Relaxed structures from a DFT study of SiH3SiH2 adsorbed on Ni-terminated δ-Ni2Si(100) (axes b < a < c)

They can include metastable forms and reference structures, such as a clean host or a free molecule. Learned potentials proposed many of the starting structures, and made any amorphous part.

A slab (H5Ni48Si26), relaxed in rev-vdW-DF2 with the first 32 atoms held:
79
Lattice="10.2355 0 0 -0.551 10.2207 0 0 0 22.5" pbc="T T F"
Ni 0.311 1.679 6
Ni 7.85 4.234 6
Ni 5.154 6.789 6
Ni 2.457 9.344 6
Ni 4.737 0.949 6.646
Ni 2.041 3.504 6.646
Ni 9.58 6.059 6.646
Ni 6.883 8.614 6.646
Si 9.008 0.055 6.872
Si 6.311 2.61 6.872
Si 3.615 5.165 6.872
Si 0.918 7.72 6.872
Si 2.542 1.332 7.232
Si -0.155 3.887 7.232
Si 7.384 6.443 7.232
Si 4.687 8.998 7.232
Ni 8.507 2.226 7.459
Ni 5.81 4.782 7.459
Ni 3.114 7.337 7.459
Ni 0.417 9.892 7.459
Ni 6.777 0.401 8.104
Ni 4.081 2.956 8.104
Ni 1.384 5.511 8.104
Ni 8.923 8.067 8.104
Ni 0.762 2.154 8.508
Ni 8.3 4.709 8.508
Ni 5.604 7.264 8.508
Ni 2.907 9.819 8.508
Ni 9.268 0.329 9.154
Ni 6.571 2.884 9.154
Ni 3.874 5.439 9.154
Ni 1.178 7.994 9.154
Si 4.988 1.214 9.283
Si 2.289 3.787 9.329
Si 7.153 8.877 9.346
Si 9.834 6.336 9.367
Si 8.759 2.48 9.736
Si 6.045 5.034 9.764
Si 3.35 7.586 9.795
Si 0.642 10.135 9.795
Ni 2.77 1.588 9.907
Ni 0.081 4.143 9.939
Ni 4.939 9.252 9.919
Ni 7.614 6.684 9.963
Ni 1.79 5.978 10.531
Ni 9.36 8.491 10.538
Ni 7.304 0.843 10.601
Ni 4.468 3.452 10.561
Ni 7.866 4.203 11.02
Ni 0.265 1.716 11.068
Ni 5.184 6.763 11.077
Ni 2.499 9.399 11.055
Ni 4.712 0.939 11.498
Ni 2.025 3.465 11.558
Ni 9.526 6.008 11.602
Ni 6.84 8.592 11.579
Si 6.281 2.554 11.866
Si 2.524 1.32 12.239
Si 3.553 5.108 12.209
Ni 3.074 7.326 12.228
Si 4.669 8.996 12.245
Ni 0.394 9.862 12.224
Si 8.389 10.207 12.22
Si -0.163 3.854 12.263
Si 7.344 6.407 12.311
Si 0.829 7.636 12.29
Ni 5.802 4.713 12.383
Ni 8.494 2.226 12.573
Ni 1.359 5.462 12.875
Ni 8.868 8.033 12.886
Ni 6.729 0.412 12.976
Ni 4.058 2.919 12.961
H 8.758 2.807 13.99
Si 5.659 3.665 14.442
H 6.448 0.446 14.517
Si 7.3 1.96 14.572
H 4.243 2.779 14.559
H 5.48 4.557 15.636
H 7.956 1.666 15.886

A slab (H5Ni48Si26), relaxed in rev-vdW-DF2 with the first 32 atoms held:
79
Lattice="10.2355 0 0 -0.551 10.2207 0 0 0 22.5" pbc="T T F"
Ni 0.311 1.679 6
Ni 7.85 4.234 6
Ni 5.154 6.789 6
Ni 2.457 9.344 6
Ni 4.737 0.949 6.646
Ni 2.041 3.504 6.646
Ni 9.58 6.059 6.646
Ni 6.883 8.614 6.646
Si 9.008 0.055 6.872
Si 6.311 2.61 6.872
Si 3.615 5.165 6.872
Si 0.918 7.72 6.872
Si 2.542 1.332 7.232
Si -0.155 3.887 7.232
Si 7.384 6.443 7.232
Si 4.687 8.998 7.232
Ni 8.507 2.226 7.459
Ni 5.81 4.782 7.459
Ni 3.114 7.337 7.459
Ni 0.417 9.892 7.459
Ni 6.777 0.401 8.104
Ni 4.081 2.956 8.104
Ni 1.384 5.511 8.104
Ni 8.923 8.067 8.104
Ni 0.762 2.154 8.508
Ni 8.3 4.709 8.508
Ni 5.604 7.264 8.508
Ni 2.907 9.819 8.508
Ni 9.268 0.329 9.154
Ni 6.571 2.884 9.154
Ni 3.874 5.439 9.154
Ni 1.178 7.994 9.154
Si 4.992 1.228 9.335
Si 7.143 8.884 9.31
Si 2.3 3.78 9.362
Si 9.846 6.326 9.351
Si 8.756 2.493 9.709
Si 6.042 5.012 9.793
Si 3.343 7.583 9.787
Si 0.645 10.135 9.785
Ni 2.775 1.576 9.939
Ni 0.084 4.141 9.945
Ni 7.615 6.681 9.925
Ni 4.941 9.263 9.918
Ni 4.477 3.412 10.534
Ni 1.808 5.955 10.539
Ni 7.241 0.955 10.617
Ni 9.369 8.463 10.556
Ni 5.167 6.807 11.043
Ni 2.489 9.383 11.046
Ni 0.259 1.729 11.053
Ni 7.888 4.14 11.086
Ni 6.828 8.567 11.54
Ni 4.752 0.925 11.572
Ni 2.005 3.452 11.593
Ni 9.529 6.025 11.586
Si 8.983 0.034 11.922
Si 6.267 2.546 12.19
Ni 5.772 4.749 12.222
Si 7.365 6.383 12.236
Ni 3.072 7.294 12.237
Si 4.614 8.984 12.222
Ni 0.401 9.867 12.22
Si 2.542 1.301 12.268
Si -0.189 3.853 12.27
Si 3.532 5.077 12.296
Si 0.838 7.633 12.27
Ni 8.508 2.183 12.668
Ni 4.062 2.902 12.894
Ni 1.332 5.456 12.891
Ni 8.853 8.065 12.943
Ni 6.775 0.304 13.003
Si 6.948 8.684 13.982
H 8.813 2.559 14.18
H 8.534 8.51 14.47
Si 7.839 1.283 14.734
H 6.216 7.813 14.953
H 8.889 0.651 15.595
H 6.929 2.04 15.649

A slab (H5Ni48Si26), relaxed in rev-vdW-DF2 with the first 32 atoms held:
79
Lattice="10.2355 0 0 -0.551 10.2207 0 0 0 22.5" pbc="T T F"
Ni 0.311 1.679 6
Ni 7.85 4.234 6
Ni 5.154 6.789 6
Ni 2.457 9.344 6
Ni 4.737 0.949 6.646
Ni 2.041 3.504 6.646
Ni 9.58 6.059 6.646
Ni 6.883 8.614 6.646
Si 9.008 0.055 6.872
Si 6.311 2.61 6.872
Si 3.615 5.165 6.872
Si 0.918 7.72 6.872
Si 2.542 1.332 7.232
Si -0.155 3.887 7.232
Si 7.384 6.443 7.232
Si 4.687 8.998 7.232
Ni 8.507 2.226 7.459
Ni 5.81 4.782 7.459
Ni 3.114 7.337 7.459
Ni 0.417 9.892 7.459
Ni 6.777 0.401 8.104
Ni 4.081 2.956 8.104
Ni 1.384 5.511 8.104
Ni 8.923 8.067 8.104
Ni 0.762 2.154 8.508
Ni 8.3 4.709 8.508
Ni 5.604 7.264 8.508
Ni 2.907 9.819 8.508
Ni 9.268 0.329 9.154
Ni 6.571 2.884 9.154
Ni 3.874 5.439 9.154
Ni 1.178 7.994 9.154
Si 5.006 1.218 9.33
Si 2.29 3.774 9.295
Si 9.833 6.338 9.357
Si 7.147 8.888 9.368
Si 6.052 5.041 9.734
Si 3.364 7.6 9.728
Si 8.736 2.478 9.799
Si 0.657 10.129 9.801
Ni 2.791 1.584 9.914
Ni 0.081 4.146 9.939
Ni 7.617 6.689 9.948
Ni 4.927 9.245 9.936
Ni 7.213 0.822 10.533
Ni 1.816 6.056 10.55
Ni 9.322 8.519 10.533
Ni 4.597 3.413 10.612
Ni 5.111 6.754 11.038
Ni 0.352 1.709 11.05
Ni 7.763 4.27 11.084
Ni 2.495 9.251 11.099
Ni 2.017 3.467 11.507
Ni 4.69 0.92 11.55
Ni 9.565 5.995 11.586
Ni 6.822 8.546 11.601
Si 3.551 5.109 11.915
Si 2.518 1.293 12.239
Ni 8.477 2.184 12.21
Si 6.236 2.55 12.211
Si 0.864 7.628 12.246
Ni 0.378 9.848 12.221
Si -0.166 3.849 12.283
Si 7.354 6.391 12.273
Si 4.647 8.976 12.256
Si 8.37 10.177 12.294
Ni 5.747 4.787 12.62
Ni 3.132 7.3 12.638
Ni 6.716 0.369 12.873
Ni 1.408 5.45 12.913
Ni 8.889 7.996 12.878
Ni 4.025 2.914 12.976
H 6.001 5.335 14.052
H 3.681 7.386 14.167
H 3.763 2.883 14.518
Si 4.58 4.413 14.622
Si 2.84 6.013 14.592
H 5.259 4.079 15.915
H 2.275 6.491 15.899
